Relaxed crystal structures

RuSb2 (Pnnm), relaxed in PBE:
{"group": "Pnnm", "cell": {"a": 6.023, "b": 6.748, "c": 3.226}, "sites": [["Ru", "2a", 0, 0, 0], ["Sb", "4g", 0.1823, 0.3577, 0]]}

Pd2B (Pnnm), relaxed in PBE:
{"group": "Pnnm", "cell": {"a": 4.768, "b": 5.146, "c": 3.158}, "sites": [["B", "2a", 0, 0, 0], ["Pd", "4g", 0.2562, 0.3429, 0]]}

Ba2Ir (P42/mnm), relaxed in PBE:
{"group": "P4_2/mnm", "cell": {"a": 7.259, "c": 4.677}, "sites": [["Ba", "4f", 0.3042, 0.3042, 0], ["Ir", "2a", 0, 0, 0]]}

Ca2Ir (Fm-3m), relaxed in PBE:
{"group": "Fm-3m", "cell": {"a": 6.883}, "sites": [["Ca", "8c", 0.25, 0.25, 0.25], ["Ir", "4a", 0, 0, 0]]}

Ca2Ir (P42/mnm), relaxed in PBE:
{"group": "P4_2/mnm", "cell": {"a": 6.566, "c": 4.305}, "sites": [["Ir", "2a", 0, 0, 0], ["Ca", "4f", 0.3031, 0.3031, 0]]}

La2Ru (Pnnm), relaxed in PBE:
{"group": "Pnnm", "cell": {"a": 6.698, "b": 6.776, "c": 4.255}, "sites": [["Ru", "2a", 0, 0, 0], ["La", "4g", 0.2786, 0.3235, 0]]}

La2Sb (Pnnm), relaxed in PBE:
{"group": "Pnnm", "cell": {"a": 7.352, "b": 7.335, "c": 4.381}, "sites": [["Sb", "2a", 0, 0, 0], ["La", "4g", 0.2162, 0.3707, 0]]}

La2Co (Pnnm), relaxed in PBE:
{"group": "Pnnm", "cell": {"a": 6.606, "b": 6.639, "c": 4.155}, "sites": [["Co", "2a", 0, 0, 0], ["La", "4g", 0.3002, 0.3157, 0]]}

La2Fe (P42/mnm), relaxed in PBE:
{"group": "P4_2/mnm", "cell": {"a": 6.502, "c": 4.188}, "sites": [["La", "4f", 0.3019, 0.3019, 0], ["Fe", "2a", 0, 0, 0]]}

Ca2Pt (Fm-3m), relaxed in PBE:
{"group": "Fm-3m", "cell": {"a": 6.989}, "sites": [["Pt", "4a", 0, 0, 0], ["Ca", "8c", 0.25, 0.25, 0.25]]}

La2Ru (Fm-3m), relaxed in PBE:
{"group": "Fm-3m", "cell": {"a": 7.053}, "sites": [["Ru", "4a", 0, 0, 0], ["La", "8c", 0.25, 0.25, 0.25]]}
